Relaxed point defects in Mg3WO6 (P21/c)

Each is one defect in a periodic cell, named by the atoms that it adds and removes. Nearby atoms may have rearranged, and its site needn't be the most stable one. Unless it was free, the lattice is the bulk crystal's, which may come from another functional.

One Mg vacancy (Mg23O48W8, charge -1, atomic moments summing to 0.9 μB), loosely relaxed in r2SCAN:
79
Lattice="-10.1919 0 -0.0027 -5.0625 5.3002 7.5518 5.0625 5.3002 -7.5518" pbc="T T T"
Mg -0.029 5.241 -7.457
O -4.454 5.717 -5.604
O 0.676 5.745 -5.598
Mg 2.57 5.033 -5.455
Mg -2.551 5.055 -5.477
O -6.045 3.85 -4.461
O -0.951 3.869 -4.538
O -1.473 6.432 -4.39
O -6.622 6.434 -4.328
Mg -2.567 2.734 -3.759
Mg -7.631 2.713 -3.702
W -5.146 5.384 -3.73
W 0.101 5.495 -3.724
O 1.585 4.464 -3.562
Mg -7.612 8.001 -3.616
O -3.408 4.559 -3.483
O -4.303 7.087 -3.295
O 0.78 7.131 -3.18
O -0.7 4.876 -2.107
O -5.58 4.91 -2.025
O -1.899 2.249 -1.824
O -6.973 2.251 -1.848
Mg -2.633 5.531 -1.849
O -1.889 7.529 -1.829
Mg -4.932 8.272 -1.771
Mg -5.08 2.897 -1.658
Mg 0.008 2.874 -1.71
O -6.842 7.753 -1.682
Mg -0.008 8.269 -1.621
O -8.686 4.013 -0.676
O -3.445 4.102 -0.656
O -8.63 9.362 -0.652
O -3.498 9.383 -0.681
O -9.173 1.504 -0.601
O -4.083 1.543 -0.543
O -9.275 6.876 -0.456
O -4.108 6.857 -0.55
W -2.553 2.548 0.028
W -7.693 2.615 -0.048
Mg -10.172 5.192 0.042
Mg -5.139 5.239 0.018
W -7.717 7.721 -0.024
W -2.562 7.814 0.017
Mg -10.162 10.531 0.095
O -5.994 3.42 0.332
O -6.894 0.863 0.443
O -0.898 3.398 0.415
O -0.925 8.724 0.369
O -1.786 0.85 0.49
O -1.78 6.142 0.488
O -6.867 6.181 0.604
O -5.996 8.771 0.579
O -8.283 8.312 1.748
O -3.183 8.286 1.741
O -8.256 3.023 1.753
O -3.209 2.999 1.765
Mg -5.202 2.384 1.917
O -4.409 5.665 1.946
O -9.509 5.677 1.955
Mg -10.211 7.71 1.967
Mg -10.201 2.381 2.054
Mg -2.509 4.999 2.091
Mg -5.113 7.648 2.052
Mg -7.609 5.025 2.151
O -11.109 3.849 3.139
O -5.99 3.849 3.093
O -11.692 6.414 3.18
O -6.601 6.4 3.259
Mg -7.583 2.694 3.804
W -10.192 5.417 3.784
W -5.061 5.38 3.791
O -8.519 4.525 4.14
O -3.396 4.556 4.183
O -4.316 7.096 4.238
O -9.4 7.087 4.285
O -5.74 4.931 5.519
O -10.786 4.973 5.543
Mg -7.677 5.561 5.779
Mg -12.738 5.522 5.935

One W vacancy (Mg24O48W7, charge -6), loosely relaxed in r2SCAN:
79
Lattice="-10.1919 0 -0.0027 -5.0625 5.3002 7.5518 5.0625 5.3002 -7.5518" pbc="T T T"
Mg -0.013 5.312 -7.499
O -4.608 5.654 -5.809
O 0.55 5.658 -5.561
Mg -6.478 4.987 -5.46
Mg -3.011 5.01 -5.047
O -6.04 3.38 -4.445
O -0.806 3.625 -4.354
O -1.616 6.264 -4.262
O -6.768 6.37 -4.211
W -0.014 5.295 -3.781
Mg -2.495 2.643 -3.707
Mg -2.506 7.957 -3.652
O -3.455 4.221 -3.332
O 1.584 4.332 -3.299
O 0.772 6.967 -3.204
O -4.182 7.208 -3.108
Mg -5.161 3.306 -2.694
Mg -7.218 5.581 -2.495
Mg -3.751 5.605 -2.084
O -0.58 4.939 -1.998
Mg 0.089 3.011 -1.871
O -1.831 2.292 -1.81
O -6.942 2.366 -1.822
O -7.039 7.552 -1.782
Mg 0.107 8.281 -1.794
O -5.616 4.936 -1.74
O -1.801 7.678 -1.731
Mg -5.089 8.23 -1.699
O -9.156 1.696 -0.675
O -8.502 9.536 -0.68
O -3.49 9.494 -0.681
O -4.105 1.69 -0.494
O -8.495 4.27 -0.52
O -3.331 4.33 -0.423
O -4.114 6.92 -0.43
O -9.304 7.081 -0.338
Mg 0.049 0.122 -0.099
Mg -0.015 5.291 -0.063
W -7.645 2.648 -0.005
W -2.547 2.644 -0.001
W -7.643 7.954 0
W -2.548 7.953 -0.003
Mg -5.15 5.177 0.103
O -5.983 8.827 0.332
O -1.764 0.976 0.45
O -0.985 8.984 0.433
O -6.778 1.04 0.508
O -0.988 3.611 0.474
O -6.139 3.608 0.682
O -6.782 6.372 0.684
O -1.602 6.412 0.67
Mg -10.198 7.667 1.692
O -3.292 8.225 1.727
O -8.351 2.929 1.809
O -3.265 3.003 1.809
Mg -2.431 4.943 1.783
Mg -5.199 7.62 1.78
O -8.25 8.347 1.783
Mg -5.191 2.284 1.875
Mg -7.648 4.926 1.949
O -4.39 5.622 1.993
O -9.545 5.694 1.963
Mg -10.126 1.981 2.694
O -11.051 3.72 3.164
O -5.924 3.678 3.236
O -6.648 6.244 3.272
O -11.86 6.118 3.412
Mg -2.59 7.937 3.65
Mg -2.601 2.651 3.703
W -10.18 5.297 3.768
W -5.081 5.301 3.779
O -8.499 4.47 4.122
O -3.52 4.345 4.291
O -4.231 6.916 4.324
O -9.296 6.868 4.376
O -10.808 4.9 5.574
O -5.774 4.98 5.565
Mg -12.703 5.674 5.599
Mg -7.744 5.661 5.733

One W vacancy (Mg24O48W7, charge -5, atomic moments summing to 0.8 μB), loosely relaxed in r2SCAN:
79
Lattice="-10.1919 0 -0.0027 -5.0625 5.3002 7.5518 5.0625 5.3002 -7.5518" pbc="T T T"
Mg -0.02 5.318 -7.495
O -4.606 5.657 -5.794
O 0.55 5.668 -5.559
Mg -6.464 4.957 -5.461
Mg -2.946 5.027 -5.13
O -6 3.376 -4.419
O -0.836 3.637 -4.359
O -6.75 6.346 -4.177
O -1.619 6.267 -4.242
W -0.015 5.297 -3.782
Mg -2.512 7.963 -3.659
O -3.474 4.242 -3.359
O 1.585 4.328 -3.323
O 0.802 6.954 -3.198
O -4.22 7.209 -3.134
Mg -5.19 3.247 -2.614
Mg -7.294 5.56 -2.4
Mg -3.756 5.634 -2.08
O -0.583 4.929 -2.003
Mg 0.069 2.997 -1.88
O -6.941 2.349 -1.816
O -1.856 2.296 -1.82
O -5.619 4.936 -1.757
O -7.037 7.553 -1.785
Mg 0.097 8.275 -1.799
O -1.819 7.673 -1.739
Mg -5.091 8.247 -1.693
O -9.166 1.707 -0.663
O -8.501 9.539 -0.668
O -3.49 9.496 -0.675
O -8.466 4.283 -0.551
O -4.113 1.698 -0.486
O -3.338 4.326 -0.443
O -4.117 6.926 -0.432
O -9.302 7.079 -0.342
Mg 0.046 0.117 -0.102
Mg -0.008 5.286 -0.069
W -2.548 2.644 0
W -7.644 2.65 -0.003
W -7.644 7.955 0
W -2.546 7.955 -0.003
Mg -5.146 5.184 0.107
O -5.986 8.829 0.335
O -0.98 8.98 0.434
O -6.807 1.028 0.528
O -1.758 0.983 0.476
O -0.982 3.606 0.466
O -6.128 3.599 0.667
O -6.783 6.37 0.673
O -1.601 6.411 0.664
Mg -10.197 7.649 1.683
O -3.274 8.229 1.735
O -8.355 2.948 1.802
O -3.239 2.997 1.823
Mg -2.426 4.95 1.792
Mg -5.188 7.627 1.785
O -8.253 8.344 1.787
Mg -5.17 2.302 1.88
Mg -7.64 4.933 1.944
O -4.387 5.622 1.993
O -9.543 5.687 1.965
Mg -10.096 2.041 2.615
O -11.059 3.718 3.164
O -5.921 3.676 3.234
O -6.647 6.237 3.264
O -11.851 6.125 3.407
Mg -2.58 2.676 3.746
Mg -2.583 7.929 3.657
W -10.18 5.295 3.767
W -5.08 5.298 3.779
Mg -7.579 7.918 3.805
O -8.507 4.46 4.127
O -3.52 4.351 4.301
O -4.236 6.918 4.324
O -9.288 6.867 4.38
O -10.809 4.908 5.574
O -5.778 4.983 5.565
Mg -12.709 5.665 5.603
Mg -7.75 5.652 5.719

One interstitial O atom (Mg24O49W8, charge -2), loosely relaxed in r2SCAN:
81
Lattice="-10.1919 0 -0.0027 -5.0625 5.3002 7.5518 5.0625 5.3002 -7.5518" pbc="T T T"
Mg -2.58 5.125 -5.561
O -4.48 5.692 -5.555
O 0.67 5.691 -5.625
Mg 2.566 5.053 -5.396
O -0.872 3.777 -4.486
O -6.067 3.865 -4.43
O -1.528 6.397 -4.399
O -6.611 6.434 -4.279
Mg -2.553 2.753 -3.761
W -0.037 5.337 -3.783
Mg -7.656 2.711 -3.719
W -5.099 5.405 -3.723
Mg -7.636 8.001 -3.634
O -3.418 4.555 -3.395
O 1.657 4.574 -3.431
O 0.737 7.091 -3.31
O -4.317 7.048 -3.136
O -0.738 5.001 -2.091
O -5.711 4.863 -2.022
O -7.006 2.308 -1.846
O -1.868 2.325 -1.821
O -1.89 7.532 -1.837
Mg 0.016 2.757 -1.713
Mg -2.662 5.545 -1.713
O -6.934 7.468 -1.743
Mg 0.061 8.182 -1.682
Mg -5.071 2.817 -1.648
Mg -7.697 5.383 -1.624
Mg -5.075 8.255 -1.614
O -8.905 3.928 -0.908
O -3.893 1.394 -0.729
O -8.643 9.379 -0.656
O -3.435 9.375 -0.743
O -3.531 4.066 -0.639
O -9.197 1.54 -0.504
O -9.044 6.775 -0.522
O -4.149 6.861 -0.409
W -2.563 2.528 0.014
W -7.613 2.739 0.025
Mg -10.181 5.201 0.021
W -2.543 7.876 -0.02
Mg -5.15 0.113 0.061
Mg -5.156 5.087 0.149
W -7.618 7.922 0.051
Mg -10.175 10.52 0.07
O -7.09 4.623 0.211
O -5.992 8.928 0.237
O -7.018 0.808 0.372
O -5.689 2.836 0.386
O -0.979 3.472 0.395
O -1.807 6.124 0.404
O -0.87 8.659 0.406
O -1.693 0.923 0.623
O -6.667 6.7 1.027
O -3.167 8.339 1.742
O -8.357 2.924 1.769
O -3.189 2.998 1.765
Mg -5.093 7.714 1.76
O -8.353 8.464 1.786
Mg -10.312 2.312 1.855
O -9.521 5.706 1.917
Mg -2.5 5 2.013
O -4.424 5.64 2.004
Mg -7.6 5.082 2.085
Mg -10.209 7.723 2.066
Mg -5.075 2.355 2.181
O -11.125 3.824 3.064
O -6.032 3.842 3.111
O -11.728 6.402 3.139
O -6.716 6.286 3.522
W -10.232 5.373 3.744
Mg -7.644 2.683 3.796
W -5.075 5.37 3.823
O -8.591 4.477 4.095
O -9.42 7.073 4.22
O -3.441 4.491 4.252
O -4.293 7.047 4.256
O -10.868 4.982 5.474
O -5.728 4.893 5.593
Mg -7.657 5.594 5.568
Mg -12.8 5.642 5.999

One interstitial O atom (Mg24O49W8, charge -1, atomic moments summing to 0.9 μB), loosely relaxed in r2SCAN:
81
Lattice="-10.1919 0 -0.0027 -5.0625 5.3002 7.5518 5.0625 5.3002 -7.5518" pbc="T T T"
Mg -2.579 5.096 -5.558
O -4.48 5.684 -5.578
O 0.658 5.685 -5.616
Mg 2.558 5.05 -5.4
O -0.88 3.769 -4.483
O -6.064 3.863 -4.422
O -1.535 6.383 -4.392
O -6.618 6.431 -4.296
Mg -2.558 2.75 -3.752
W -0.048 5.322 -3.785
Mg -7.659 2.709 -3.724
W -5.096 5.408 -3.742
Mg -7.635 8.006 -3.648
O -3.428 4.551 -3.391
O 1.647 4.558 -3.417
O 0.737 7.079 -3.311
O -4.324 7.058 -3.177
O -0.734 4.971 -2.078
O -5.721 4.902 -2.022
O -7.008 2.317 -1.832
O -1.888 2.319 -1.811
O -6.942 7.487 -1.765
O -1.888 7.539 -1.834
Mg -0.007 2.848 -1.699
Mg -5.074 2.861 -1.682
Mg -7.697 5.403 -1.688
Mg -2.653 5.546 -1.706
Mg 0.053 8.182 -1.696
Mg -5.075 8.262 -1.652
O -8.865 3.983 -0.826
O -3.959 1.447 -0.69
O -8.639 9.384 -0.665
O -3.433 9.41 -0.721
O -3.566 4.08 -0.62
O -9.222 1.549 -0.519
O -9.051 6.769 -0.537
O -4.136 6.901 -0.456
Mg -5.113 0.05 0.049
W -2.572 2.533 0.024
W -7.688 2.634 0.024
Mg -10.206 5.223 0.042
W -7.629 7.917 0.03
W -2.535 7.897 -0.014
Mg -5.1 5.25 0.105
Mg -10.197 10.519 0.055
O -6.909 4.429 0.247
O -7.012 0.777 0.343
O -6.003 8.903 0.261
O -0.981 3.472 0.396
O -1.819 6.14 0.419
O -0.863 8.667 0.407
O -5.76 2.775 0.454
O -1.728 0.916 0.602
O -6.667 6.604 0.915
O -3.178 8.335 1.742
O -8.361 2.905 1.775
O -3.193 3.005 1.777
Mg -5.125 7.698 1.763
O -8.328 8.427 1.778
Mg -10.329 2.33 1.905
O -9.498 5.695 1.918
Mg -2.506 5.013 2.034
O -4.418 5.679 2.009
Mg -7.573 5.053 2.103
Mg -10.204 7.723 2.068
Mg -5.044 2.361 2.264
O -11.122 3.833 3.073
O -6.03 3.854 3.121
O -11.71 6.409 3.153
O -6.692 6.319 3.471
W -10.211 5.375 3.741
Mg -7.635 2.684 3.81
W -5.075 5.398 3.832
O -8.569 4.485 4.102
O -3.434 4.499 4.231
O -9.408 7.071 4.233
O -4.288 7.053 4.311
O -10.847 4.968 5.477
O -5.732 4.906 5.586
Mg -7.668 5.607 5.592
Mg -12.783 5.602 5.915

One interstitial Mg atom (Mg25O48W8, charge +2), loosely relaxed in r2SCAN:
81
Lattice="-10.1919 0 -0.0027 -5.0625 5.3002 7.5518 5.0625 5.3002 -7.5518" pbc="T T T"
O 0.649 5.79 -5.69
Mg 2.521 5.116 -5.573
O -4.421 5.691 -5.591
Mg -2.52 4.961 -5.513
O -0.982 3.854 -4.591
O -5.971 3.673 -4.464
O -1.573 6.402 -4.414
O -6.708 6.219 -4.137
W -5.126 5.242 -3.887
W -0.036 5.377 -3.882
Mg -7.625 2.666 -3.738
Mg -2.521 2.688 -3.727
O 1.593 4.474 -3.579
Mg -2.467 7.947 -3.617
O -3.501 4.341 -3.443
O 0.753 7.024 -3.263
O -4.205 6.88 -3.21
O -0.768 4.853 -2.239
Mg -7.573 5.482 -2.142
Mg -2.999 5.683 -2.096
O -5.623 4.873 -2.002
O -6.837 2.138 -1.852
Mg -5.178 8.071 -1.88
Mg -4.98 2.914 -1.773
O -7.084 7.425 -1.794
O -1.78 2.319 -1.744
Mg 0.13 2.999 -1.676
Mg 0.049 8.193 -1.675
O -1.822 7.322 -1.632
O -8.344 3.997 -1.027
O -8.625 9.275 -0.672
O -3.206 4.399 -0.561
O -3.307 9.649 -0.555
O -9.146 1.602 -0.469
Mg -0.955 5.675 -0.546
O -4.141 7.007 -0.48
O -3.941 1.752 -0.421
O -9.409 6.72 -0.362
W -7.484 2.474 -0.105
W -2.447 2.721 0.006
Mg -10.171 10.573 0.015
Mg -5.042 10.56 0.022
Mg -5.097 5.246 0.076
W -7.667 7.764 0.054
W -2.658 8.036 0.103
O -0.695 3.806 0.308
O -6.878 0.763 0.406
O -5.873 3.353 0.371
O -6.073 8.608 0.389
O -0.98 8.896 0.408
Mg -8.998 4.916 0.497
O -7.052 6.011 0.596
O -1.511 1.221 0.726
O -1.766 6.506 0.941
O -8.267 3.263 1.532
Mg -10.151 2.422 1.728
Mg -10.288 7.559 1.719
O -8.337 8.257 1.75
O -3.056 3.133 1.819
O -3.307 8.394 1.817
Mg -4.998 2.484 2.024
O -4.444 5.699 2.003
Mg -5.172 7.646 2.034
Mg -2.514 5.083 2.127
O -9.386 5.728 2.186
Mg -7.446 4.963 2.452
O -10.91 3.664 3.223
O -5.935 3.817 3.216
O -6.536 6.413 3.364
O -11.667 6.24 3.465
Mg -12.691 2.672 3.799
W -10.135 5.29 3.873
W -4.972 5.398 3.885
O -8.435 4.365 4.231
O -3.357 4.486 4.197
O -4.214 7.046 4.373
O -9.196 6.844 4.558
O -5.702 4.953 5.577
Mg -7.653 5.68 5.59
O -10.735 4.773 5.661
Mg -12.644 5.399 5.824

One interstitial W atom (Mg24O48W9, charge +6), loosely relaxed in r2SCAN:
81
Lattice="-10.1919 0 -0.0027 -5.0625 5.3002 7.5518 5.0625 5.3002 -7.5518" pbc="T T T"
W -3.997 5.073 -7.113
O 0.576 5.66 -5.518
Mg 2.537 5.117 -5.403
O -4.343 5.726 -5.425
Mg -2.23 4.89 -5.088
O -5.803 3.631 -4.407
O -0.869 3.73 -4.175
O -1.444 6.371 -4.134
O -6.594 6.192 -3.998
Mg -2.518 7.923 -3.792
W -5.093 5.166 -3.572
W 0.112 5.374 -3.645
Mg -2.489 2.631 -3.532
O -3.389 4.328 -3.355
O 1.696 4.383 -3.408
O -4.094 6.733 -3.076
O 0.973 6.916 -3.03
Mg -5.076 8.238 -2.253
Mg -7.641 5.489 -1.964
Mg -2.523 5.646 -2.04
Mg -0.016 2.91 -1.906
O -5.733 4.709 -1.875
O -0.616 4.959 -1.931
O -7.123 2.092 -1.767
Mg -5.178 2.654 -1.782
O -6.859 7.454 -1.765
Mg 0.145 8.316 -1.764
O -1.796 7.674 -1.737
O -1.89 2.073 -1.569
O -8.282 9.435 -0.963
O -8.644 4.031 -0.717
O -3.025 9.824 -0.588
Mg -1.305 0.398 -0.543
O -3.315 4.441 -0.542
O -4.149 7.174 -0.534
O -9.534 1.35 -0.435
O -9.164 7.085 -0.316
O -4.232 1.811 -0.249
W -2.661 8.013 -0.094
W -7.67 2.644 0.004
Mg -5.059 5.284 0.034
Mg -0.004 5.345 -0.004
W -7.379 7.711 -0.025
Mg -4.998 10.51 0.009
W -2.672 2.823 0.147
O -0.442 9.399 0.325
O -6.125 3.412 0.392
O -7.241 0.708 0.599
O -1.056 3.754 0.576
O -6.874 6.076 0.555
O -5.947 8.729 0.574
O -1.541 6.676 0.656
O -1.766 1.314 1.033
O -8.32 8.757 1.484
Mg -10.155 7.706 1.619
O -8.414 2.911 1.694
O -3.052 8.486 1.736
Mg -2.513 5.185 1.791
Mg -5.13 2.329 1.904
Mg -10.391 2.384 1.856
O -3.327 3.184 1.868
O -4.436 5.813 1.874
O -9.534 5.698 1.983
Mg -7.639 4.927 2.118
Mg -4.953 7.805 2.152
O -6.037 3.796 2.945
O -11.018 3.598 3.339
O -6.754 6.289 3.326
O -11.834 6.143 3.377
Mg -2.547 2.654 3.741
W -10.2 5.292 3.699
W -5.079 5.302 3.651
Mg -12.669 7.938 3.728
O -8.618 4.228 4.039
O -3.561 4.352 4.114
O -4.282 6.977 4.216
O -9.271 6.823 4.418
Mg -7.754 5.565 5.094
O -5.815 4.881 5.349
Mg -12.6 5.496 5.284
O -10.676 4.907 5.593

One interstitial W atom (Mg24O48W9, charge +5, atomic moments summing to 1 μB), loosely relaxed in r2SCAN:
81
Lattice="-10.1919 0 -0.0027 -5.0625 5.3002 7.5518 5.0625 5.3002 -7.5518" pbc="T T T"
W -3.995 5.058 -7.104
O 0.575 5.661 -5.534
Mg 2.534 5.117 -5.412
O -4.363 5.726 -5.417
Mg -2.244 4.866 -5.14
O -5.808 3.625 -4.364
O -0.876 3.732 -4.21
O -1.467 6.354 -4.165
O -6.608 6.19 -3.998
Mg -2.52 7.923 -3.796
W 0.095 5.377 -3.656
Mg -2.498 2.632 -3.565
W -5.099 5.175 -3.569
O 1.682 4.394 -3.415
O -3.394 4.332 -3.347
O -4.097 6.743 -3.066
O 0.944 6.931 -3.055
Mg -5.069 8.239 -2.213
Mg -7.66 5.501 -1.958
Mg -2.535 5.655 -2.029
Mg 0 2.889 -1.867
O -5.734 4.742 -1.863
O -0.633 4.948 -1.948
O -7.116 2.14 -1.801
Mg -5.185 2.683 -1.781
O -6.856 7.451 -1.755
O -1.792 7.669 -1.76
Mg 0.139 8.316 -1.73
O -1.888 2.068 -1.569
O -8.294 9.416 -0.955
O -8.648 4.056 -0.723
O -3.032 9.846 -0.591
Mg -1.225 0.371 -0.516
O -3.317 4.434 -0.539
O -4.104 7.203 -0.511
O -9.487 1.45 -0.433
O -9.144 7.026 -0.371
O -4.231 1.814 -0.259
W -2.601 8.048 -0.093
W -7.695 2.636 -0.005
Mg -5.056 5.287 0.034
Mg -0.003 5.333 -0.013
W -7.398 7.696 -0.003
Mg -5.022 10.522 0.006
W -2.665 2.81 0.14
O -0.53 9.271 0.338
O -6.124 3.406 0.378
O -7.212 0.755 0.558
O -1.055 3.753 0.571
O -6.859 6.073 0.58
O -1.537 6.645 0.643
O -5.959 8.737 0.566
O -1.763 1.311 1.027
O -8.35 8.644 1.526
Mg -10.182 7.714 1.613
O -8.398 2.946 1.705
O -3.033 8.48 1.747
Mg -10.369 2.384 1.83
Mg -2.506 5.178 1.782
Mg -5.136 2.331 1.881
O -3.323 3.176 1.867
O -4.431 5.811 1.873
O -9.536 5.693 1.989
Mg -7.639 4.922 2.122
Mg -4.933 7.812 2.13
O -6.025 3.794 2.946
O -11.002 3.589 3.335
O -6.753 6.279 3.334
O -11.834 6.141 3.376
W -10.2 5.289 3.704
W -5.074 5.303 3.655
Mg -12.668 7.944 3.739
Mg -2.542 2.66 3.753
O -8.613 4.236 4.064
O -3.546 4.368 4.117
O -4.287 6.986 4.207
O -9.274 6.822 4.432
Mg -7.751 5.578 5.126
Mg -12.61 5.524 5.317
O -5.804 4.883 5.352
O -10.694 4.907 5.597

O in place of one Mg atom (Mg23O49W8, charge +2), loosely relaxed in r2SCAN:
80
Lattice="-10.1919 0 -0.0027 -5.0625 5.3002 7.5518 5.0625 5.3002 -7.5518" pbc="T T T"
Mg -2.6 4.904 -5.952
Mg 2.549 5.051 -5.874
O -4.441 5.683 -5.587
O 0.631 5.619 -5.474
O -5.901 3.572 -4.383
O -1.809 6.054 -4.268
O -6.772 6.088 -4.227
O -0.621 3.534 -4.103
W -5.185 5.252 -3.926
W -0.195 5.397 -3.784
Mg 2.506 7.833 -3.757
Mg -2.579 7.911 -3.83
O -4.223 6.742 -3.159
O 0.699 6.889 -3.193
O -3.673 4.212 -3.121
O 1.651 4.216 -2.965
Mg -0.048 2.883 -2.112
Mg -5.016 8.235 -2.073
O -5.665 4.794 -1.987
O -0.707 4.973 -1.964
Mg -2.729 5.614 -1.972
Mg -4.998 2.848 -1.932
O -7.937 4.952 -1.936
O -6.972 2.249 -1.784
O -1.916 7.596 -1.784
O -6.955 7.722 -1.758
Mg 0.041 8.288 -1.838
O -1.962 2.301 -1.746
O -8.423 4.472 -0.761
O -9.277 1.928 -0.465
O -8.407 9.729 -0.458
O -3.29 9.751 -0.487
O -3.352 4.426 -0.438
O -4.189 7.176 -0.441
O -4.209 1.868 -0.28
O -9.289 7.206 -0.328
Mg 0 0.088 -0.104
Mg -0.062 5.443 -0.072
W -7.571 7.948 -0.065
W -7.556 2.531 0
W -2.524 2.755 0.014
Mg -5.133 5.4 -0.036
W -2.55 8.036 -0.014
O -6.162 3.717 0.396
O -1.006 3.79 0.517
O -0.996 9.048 0.471
O -6.12 9.026 0.623
O -6.682 1.104 0.675
O -1.562 1.226 0.663
O -6.744 6.441 0.679
O -1.63 6.512 0.666
Mg -10.145 7.719 1.628
Mg -10.238 2.449 1.67
Mg -5.022 2.47 1.664
O -8.33 3.109 1.679
Mg -2.509 5.052 1.762
Mg -5.111 7.726 1.807
O -3.193 8.369 1.833
O -3.148 3.048 1.859
O -8.279 8.343 1.883
Mg -7.524 5.014 1.957
O -9.518 5.649 1.997
O -4.443 5.686 1.992
O -5.964 3.638 3.083
O -10.927 3.512 3.293
O -11.849 6.021 3.389
O -6.702 6.167 3.447
W -10.168 5.22 3.732
Mg -12.66 7.826 3.688
Mg -7.673 7.913 3.743
W -5.067 5.233 3.751
O -8.613 4.213 4.271
O -3.617 4.155 4.326
O -9.26 6.751 4.444
O -4.107 6.756 4.4
Mg -12.725 5.461 5.425
Mg -7.652 5.571 5.444
O -10.797 4.907 5.593
O -5.752 4.925 5.567
Mg -10.126 5.289 7.484

O in place of one Mg atom (Mg23O49W8, charge +4), loosely relaxed in r2SCAN:
80
Lattice="-10.1919 0 -0.0027 -5.0625 5.3002 7.5518 5.0625 5.3002 -7.5518" pbc="T T T"
Mg -0.018 5.241 -7.444
O 0.652 5.695 -5.6
Mg 2.498 4.94 -5.365
Mg -2.599 5.078 -5.404
O -4.264 6.125 -5.056
O -6.003 3.777 -4.456
O -0.951 3.861 -4.423
O -1.542 6.402 -4.285
O -6.643 6.313 -4.243
W -0.022 5.385 -3.759
Mg -7.679 2.654 -3.709
Mg -2.528 2.712 -3.732
W -5.194 5.234 -3.69
Mg -7.602 7.981 -3.7
O 1.634 4.483 -3.418
O -3.524 4.414 -3.32
O 0.772 7.088 -3.324
O -4.21 6.907 -2.564
O -0.633 4.955 -2.008
O -5.841 4.802 -1.947
Mg -2.53 5.626 -1.869
O -7.029 2.178 -1.77
O -1.834 2.208 -1.771
Mg -5.064 2.779 -1.817
Mg 0.018 3.002 -1.768
O -6.953 7.507 -1.839
O -1.797 7.605 -1.807
Mg -7.757 5.522 -1.737
Mg 0.106 8.291 -1.707
Mg -5.181 8.406 -1.573
O -4.122 6.753 -1.058
O -8.487 9.316 -0.85
O -8.63 3.898 -0.706
O -3.519 4.173 -0.72
O -3.46 9.376 -0.669
O -9.177 6.82 -0.581
O -3.939 1.496 -0.522
O -9.649 1.422 -0.406
O -0.258 0.418 -0.103
W -2.617 2.775 -0.091
Mg -10.215 5.259 0.034
Mg -5.174 5.294 -0.032
W -7.682 7.852 -0.016
W -2.364 7.941 -0.003
W -7.426 2.634 0.082
O -5.961 8.686 0.332
O -5.83 3.36 0.439
O -0.954 3.501 0.373
O -6.924 6.12 0.449
O -1.956 6.136 0.395
O -7.074 0.85 0.467
O -0.816 8.641 0.459
O -1.374 0.837 0.606
O -3.111 2.952 1.725
O -8.233 3.078 1.704
O -3.201 8.274 1.717
O -8.271 8.398 1.717
Mg -10.218 2.467 1.86
O -9.559 5.689 1.92
O -4.437 5.745 1.855
Mg -10.117 7.651 2.044
Mg -5.172 7.774 1.953
Mg -7.641 5.114 2.116
Mg -2.526 5.066 2.059
Mg -4.979 2.391 2.219
O -11.034 3.75 3.149
O -6.015 3.876 3.067
O -11.695 6.371 3.23
O -6.545 6.473 3.17
W -10.195 5.328 3.748
W -5.048 5.43 3.687
Mg -7.557 2.738 3.862
O -3.409 4.525 4.005
O -8.52 4.485 4.079
O -9.322 7.002 4.258
O -4.265 7.006 4.429
O -5.827 4.855 5.354
O -10.792 5.004 5.54
Mg -12.755 5.513 5.682
Mg -7.754 5.557 5.659

O in place of one Mg atom (Mg23O49W8, charge -2), loosely relaxed in r2SCAN:
80
Lattice="-10.1919 0 -0.0027 -5.0625 5.3002 7.5518 5.0625 5.3002 -7.5518" pbc="T T T"
Mg -0.056 5.249 -7.444
O -4.476 5.713 -5.573
O 0.629 5.764 -5.619
Mg -2.551 5.024 -5.457
Mg 2.505 5.067 -5.519
O -6.6 6.498 -4.557
O -5.981 3.786 -4.406
O -0.945 3.869 -4.434
O -1.546 6.42 -4.351
Mg -2.561 2.754 -3.766
W -5.169 5.398 -3.779
Mg -7.647 2.718 -3.713
W 0.017 5.386 -3.727
Mg -7.649 7.945 -3.693
O 1.564 4.462 -3.59
O -3.417 4.556 -3.51
O 0.723 7.124 -3.287
O -4.328 7.016 -3.127
O -6.552 5.353 -2.402
O -0.678 4.964 -2.002
Mg -2.678 5.588 -1.929
O -7.021 2.241 -1.822
O -1.914 2.293 -1.84
Mg -5.126 2.713 -1.753
O -5.361 4.714 -1.835
O -1.887 7.552 -1.788
O -6.974 7.805 -1.804
Mg -0.002 2.907 -1.652
Mg 0.036 8.238 -1.682
Mg -5.042 8.273 -1.596
O -8.658 9.399 -0.655
O -4.094 1.556 -0.563
O -8.659 4.02 -0.625
O -3.377 4.171 -0.624
O -3.485 9.402 -0.643
O -9.226 1.542 -0.513
O -4.091 6.851 -0.474
O -9.263 6.924 -0.425
W -7.643 7.78 -0.068
W -7.693 2.608 0.02
W -2.575 2.584 0.001
Mg -10.168 5.238 0.018
W -2.551 7.833 0.049
Mg -5.075 5.202 0.143
Mg -10.18 10.524 0.074
O -6.942 0.833 0.437
O -1.797 0.869 0.404
O -0.906 3.424 0.39
O -5.978 8.741 0.382
O -0.944 8.774 0.435
O -6.014 3.394 0.453
O -6.836 6.196 0.574
O -1.74 6.2 0.584
O -3.216 3.027 1.749
O -8.249 8.34 1.735
O -8.313 2.991 1.806
O -3.217 8.303 1.775
Mg -10.279 2.366 1.936
Mg -10.147 7.695 1.912
O -9.496 5.668 1.954
O -4.395 5.707 1.986
Mg -5.199 7.716 1.959
Mg -5.16 2.384 2.102
Mg -7.588 5.037 2.136
Mg -2.509 5.01 2.121
O -11.099 3.842 3.108
O -6.032 3.885 3.128
O -11.703 6.388 3.249
O -6.587 6.431 3.236
Mg -7.631 2.703 3.836
W -10.189 5.374 3.773
W -5.066 5.42 3.821
O -8.515 4.52 4.171
O -3.421 4.533 4.158
O -9.362 7.056 4.249
O -4.308 7.08 4.339
O -5.745 4.941 5.539
O -10.789 4.992 5.542
Mg -7.676 5.563 5.813
Mg -12.748 5.531 5.93
